Relaxed surfaces of HfTi7N8 (Fm-3m)

Miller indices refer to the conventional cell with roughly a = 8.6 Å. A slab's termination, or an adsorbate's site, needn't be the most stable one. Unless it was free, the lattice is the bulk crystal's, which may come from another functional.

A (100) slab with HfN4Ti3 beyond the crystal's formula (Hf3N20Ti17), relaxed in r2SCAN:
40
Lattice="6.0484 0 0 0 6.0484 0 0 0 23.5538" pbc="T T F"
N 1.537 1.537 7.45
N 4.512 1.537 7.45
N 1.537 4.512 7.45
N 4.512 4.512 7.45
Hf 0 0 7.523
Ti 3.024 3.024 7.634
Ti 3.024 0 7.655
Ti 0 3.024 7.655
N 0 0 9.621
Ti 1.515 1.515 9.64
Ti 4.534 1.515 9.64
N 3.024 3.024 9.61
Ti 1.515 4.534 9.64
Ti 4.534 4.534 9.64
N 3.024 0 9.655
N 0 3.024 9.655
Ti 0 0 11.777
Ti 3.024 0 11.777
N 1.483 1.483 11.777
N 4.565 1.483 11.777
Ti 0 3.024 11.777
Hf 3.024 3.024 11.777
N 1.483 4.565 11.777
N 4.565 4.565 11.777
N 0 0 13.933
N 3.024 0 13.899
Ti 1.515 1.515 13.914
Ti 4.534 1.515 13.914
N 0 3.024 13.899
N 3.024 3.024 13.944
Ti 1.515 4.534 13.914
Ti 4.534 4.534 13.914
Ti 3.024 0 15.898
Ti 0 3.024 15.898
Ti 3.024 3.024 15.92
Hf 0 0 16.031
N 1.537 1.537 16.104
N 4.512 1.537 16.104
N 1.537 4.512 16.104
N 4.512 4.512 16.104

A (100) slab with Hf2N6Ti6 beyond the crystal's formula (Hf6N38Ti34), relaxed in r2SCAN:
78
Lattice="6.0484 0 0 0 12.0969 0 0 0 23.5538" pbc="T T F"
N 1.541 1.535 7.433
N 4.507 1.535 7.433
N 1.535 4.511 7.448
N 4.514 4.511 7.448
N 1.535 7.586 7.448
N 4.514 7.586 7.448
N 1.541 10.562 7.433
N 4.507 10.562 7.433
Hf 0 0 7.546
Hf 0 6.048 7.521
Ti 3.024 0 7.594
Ti 0 3.015 7.639
Ti 3.024 2.988 7.636
Ti 3.024 6.048 7.647
Ti 0 9.082 7.639
Ti 3.024 9.109 7.636
Ti 1.482 1.538 9.645
Ti 4.566 1.538 9.645
N 0 3.02 9.637
N 3.024 3.009 9.618
Ti 1.522 4.516 9.647
Ti 4.526 4.516 9.647
N 0 6.048 9.609
N 3.024 6.048 9.614
Ti 1.522 7.581 9.647
Ti 4.526 7.581 9.647
N 0 9.076 9.637
N 3.024 9.088 9.618
Ti 1.482 10.559 9.645
Ti 4.566 10.559 9.645
N 0 0 9.653
Ti 3.024 6.048 11.629
Ti 0 0 11.755
N 1.491 1.477 11.772
N 4.558 1.477 11.772
Ti 0 3.024 11.777
Hf 3.024 3.024 11.777
N 1.491 4.572 11.782
N 4.558 4.572 11.782
Ti 0 6.048 11.799
N 1.491 7.525 11.782
N 4.558 7.525 11.782
Ti 0 9.073 11.777
Hf 3.024 9.073 11.777
N 1.491 10.62 11.772
N 4.558 10.62 11.772
Ti 3.024 0 11.925
N 0 0 13.944
N 3.024 0 13.939
Ti 1.522 1.533 13.907
Ti 4.526 1.533 13.907
N 0 3.028 13.917
N 3.024 3.039 13.936
Ti 1.482 4.511 13.909
Ti 4.566 4.511 13.909
N 0 6.048 13.901
Ti 1.482 7.586 13.909
Ti 4.566 7.586 13.909
N 0 9.069 13.917
N 3.024 9.057 13.936
Ti 1.522 10.564 13.907
Ti 4.526 10.564 13.907
Ti 3.024 0 15.907
Ti 0 3.033 15.915
Ti 3.024 3.06 15.918
Ti 3.024 9.037 15.918
Ti 0 9.063 15.915
Hf 0 0 16.033
Hf 0 6.048 16.007
Ti 3.024 6.048 15.96
N 1.535 1.538 16.106
N 4.514 1.538 16.106
N 1.541 4.514 16.12
N 4.507 4.514 16.12
N 1.541 7.583 16.12
N 4.507 7.583 16.12
N 1.535 10.559 16.106
N 4.514 10.559 16.106

A (100) slab with Hf2N6Ti6 beyond the crystal's formula (Hf6N38Ti34), relaxed in r2SCAN:
78
Lattice="8.5538 0 0 0 8.5538 0 0 0 23.5538" pbc="T T F"
N 4.277 2.1 7.432
N 2.083 4.31 7.421
N 6.471 4.31 7.421
N 2.167 8.545 7.433
N 6.387 8.545 7.433
Hf 0 0.055 7.509
N 0 2.159 7.469
Hf 4.277 4.248 7.528
N 4.277 6.454 7.46
Ti 4.277 0.035 7.635
Ti 0 4.165 7.607
Ti 2.258 6.436 7.64
Ti 6.296 6.436 7.64
Ti 2.172 2.129 7.652
Ti 6.382 2.129 7.652
N 0 0.012 9.628
N 4.277 0.008 9.611
N 2.142 2.139 9.647
Ti 4.277 2.149 9.647
N 6.412 2.139 9.647
N 0 4.269 9.601
Ti 2.098 4.328 9.616
N 4.277 4.273 9.627
Ti 6.456 4.328 9.616
Ti 2.101 8.507 9.634
Ti 6.452 8.507 9.634
Ti 0 2.128 9.655
Ti 0 6.433 9.689
N 2.15 6.416 9.66
Ti 4.277 6.405 9.654
N 6.404 6.416 9.66
Ti 0 0 11.777
N 2.101 0 11.777
Hf 4.277 0 11.777
N 6.453 0 11.777
N 0 2.099 11.782
Ti 2.156 2.147 11.781
Ti 6.398 2.147 11.781
N 4.277 2.177 11.78
Hf 0 4.277 11.777
N 2.181 4.277 11.777
Ti 4.277 4.277 11.777
N 6.373 4.277 11.777
Ti 2.156 6.407 11.772
N 4.277 6.377 11.774
Ti 6.398 6.407 11.772
N 0 6.455 11.772
Ti 2.101 0.047 13.92
Ti 6.452 0.047 13.92
Ti 0 2.121 13.865
N 2.15 2.138 13.893
Ti 4.277 2.149 13.9
N 6.404 2.138 13.893
Ti 2.098 4.225 13.938
Ti 6.456 4.225 13.938
N 4.277 4.281 13.927
Ti 0 6.426 13.899
N 2.142 6.415 13.906
Ti 4.277 6.404 13.906
N 6.412 6.415 13.906
N 0 8.542 13.926
N 4.277 8.546 13.943
N 0 4.285 13.953
Ti 2.258 2.118 15.914
Ti 6.296 2.118 15.914
Ti 0 4.388 15.946
Ti 2.172 6.425 15.901
Ti 6.382 6.425 15.901
Ti 4.277 8.519 15.919
Hf 4.277 4.306 16.026
Hf 0 8.499 16.045
N 2.167 0.009 16.121
N 6.387 0.009 16.121
N 4.277 2.1 16.094
N 2.083 4.244 16.132
N 6.471 4.244 16.132
N 0 6.394 16.084
N 4.277 6.453 16.121
